Relaxed structures from a DFT study of Ta at the coincidence interface of Ru(0001) with bcc Ta(110)

They can include metastable forms and reference structures, such as a clean host or a free molecule. Learned potentials proposed many of the starting structures, and made any amorphous part.

A periodic cell (Ru83Ta41), relaxed in r2SCAN with the first 22 atoms held:
124
Lattice="-4.0563 7.0257 0 -6.7605 -7.0257 0 -0.5443 -0.341 24.4468" pbc="T T T"
Ta -5.84 -5.061 20.402
Ta -8.843 -3.606 20.443
Ta -6.482 -2.196 20.449
Ta -9.472 -0.865 20.43
Ta -4.063 -0.865 20.43
Ta -7.08 0.648 20.432
Ta -1.671 0.648 20.432
Ta -4.488 1.965 20.402
Ta -7.491 3.42 20.443
Ta -5.131 4.83 20.449
Ru -6.695 -4.581 22.696
Ru -5.197 -2.349 22.712
Ru -7.977 -2.241 22.729
Ru -2.569 -2.241 22.729
Ru -9.255 0.135 22.736
Ru -3.846 0.135 22.736
Ru -7.994 2.344 22.735
Ru -2.585 2.344 22.735
Ru -5.344 2.445 22.696
Ru -3.846 4.677 22.712
Ru -6.494 -0.021 22.759
Ru -1.085 -0.021 22.759
Ru -6.041 -5.84 0.424
Ru -7.424 -3.499 0.419
Ru -4.712 -3.522 0.412
Ru -8.757 -1.154 0.417
Ru -6.04 -1.187 0.422
Ru -3.35 -1.153 0.416
Ru -7.373 1.165 0.441
Ru -4.69 1.185 0.425
Ru -1.965 1.164 0.44
Ru -6.073 3.526 0.418
Ru -3.36 3.503 0.411
Ru -4.687 5.838 0.423
Ru -6.053 -4.282 2.528
Ru -4.689 -1.955 2.522
Ru -7.399 -1.948 2.529
Ru -1.992 -1.947 2.523
Ru -8.745 0.395 2.526
Ru -6.038 0.387 2.53
Ru -3.338 0.395 2.525
Ru -0.63 0.386 2.526
Ru -7.403 2.735 2.524
Ru -4.702 2.744 2.527
Ru -1.995 2.734 2.524
Ru -3.336 5.07 2.521
Ru -6.046 -5.849 4.657
Ru -7.399 -3.511 4.671
Ru -4.695 -3.508 4.674
Ru -8.751 -1.167 4.666
Ru -6.042 -1.166 4.668
Ru -3.341 -1.167 4.664
Ru -7.398 1.176 4.666
Ru -4.692 1.18 4.663
Ru -1.991 1.172 4.663
Ru -6.048 3.514 4.673
Ru -3.344 3.518 4.669
Ru -4.693 5.858 4.663
Ru -6.03 -4.29 6.802
Ru -7.387 -1.951 6.81
Ru -4.68 -1.953 6.805
Ru -1.978 -1.953 6.805
Ru -8.745 0.402 6.792
Ru -6.056 0.413 6.795
Ru -3.344 0.39 6.805
Ru -0.642 0.401 6.8
Ru -7.402 2.739 6.83
Ru -4.687 2.739 6.821
Ru -2 2.74 6.803
Ru -3.342 5.073 6.801
Ru -6.047 -5.859 8.905
Ru -7.397 -3.533 8.905
Ru -4.706 -3.488 8.936
Ru -8.737 -1.169 8.871
Ru -3.306 -1.179 8.894
Ru -6.024 -1.145 8.896
Ru -7.427 1.173 8.936
Ru -4.697 1.17 8.915
Ru -2.014 1.188 8.911
Ru -6.042 3.508 8.929
Ru -3.338 3.541 8.928
Ru -4.686 5.868 8.908
Ta -7.235 -2.034 11.029
Ru -0.698 0.468 11.027
Ru -5.977 -4.39 11.103
Ru -4.592 -1.884 11.078
Ru -8.8 0.322 11.069
Ru -3.386 0.352 11.055
Ru -6.097 0.499 11.066
Ru -4.644 2.685 11.066
Ru -7.444 2.769 11.079
Ru -2.043 2.768 11.093
Ru -5.919 5.004 11.081
Ru -3.311 5.142 11.059
Ta -6.048 2.707 13.348
Ta -7.407 -4.318 13.358
Ta -4.996 -2.962 13.375
Ta -2.638 -1.467 13.387
Ta -10.873 -0.153 13.366
Ta -5.469 -0.18 13.379
Ta -8.444 1.323 13.387
Ta -3.053 1.322 13.381
Ta -3.654 4.07 13.367
Ta -8.07 -1.456 13.494
Ta -5.924 -5.003 15.737
Ta -8.888 -3.639 15.747
Ta -9.452 -0.805 15.74
Ta -4.041 -0.807 15.736
Ta -1.584 0.585 15.742
Ta -4.575 2.017 15.733
Ta -7.529 3.401 15.734
Ta -5.13 4.814 15.745
Ta -6.474 -2.215 15.771
Ta -6.983 0.59 15.758
Ta -7.391 -4.331 18.061
Ta -4.985 -2.905 18.076
Ta -7.947 -1.529 18.081
Ta -2.538 -1.526 18.074
Ta -10.939 -0.099 18.073
Ta -5.53 -0.097 18.076
Ta -8.487 1.304 18.08
Ta -3.077 1.303 18.071
Ta -6.041 2.697 18.053
Ta -3.637 4.12 18.078
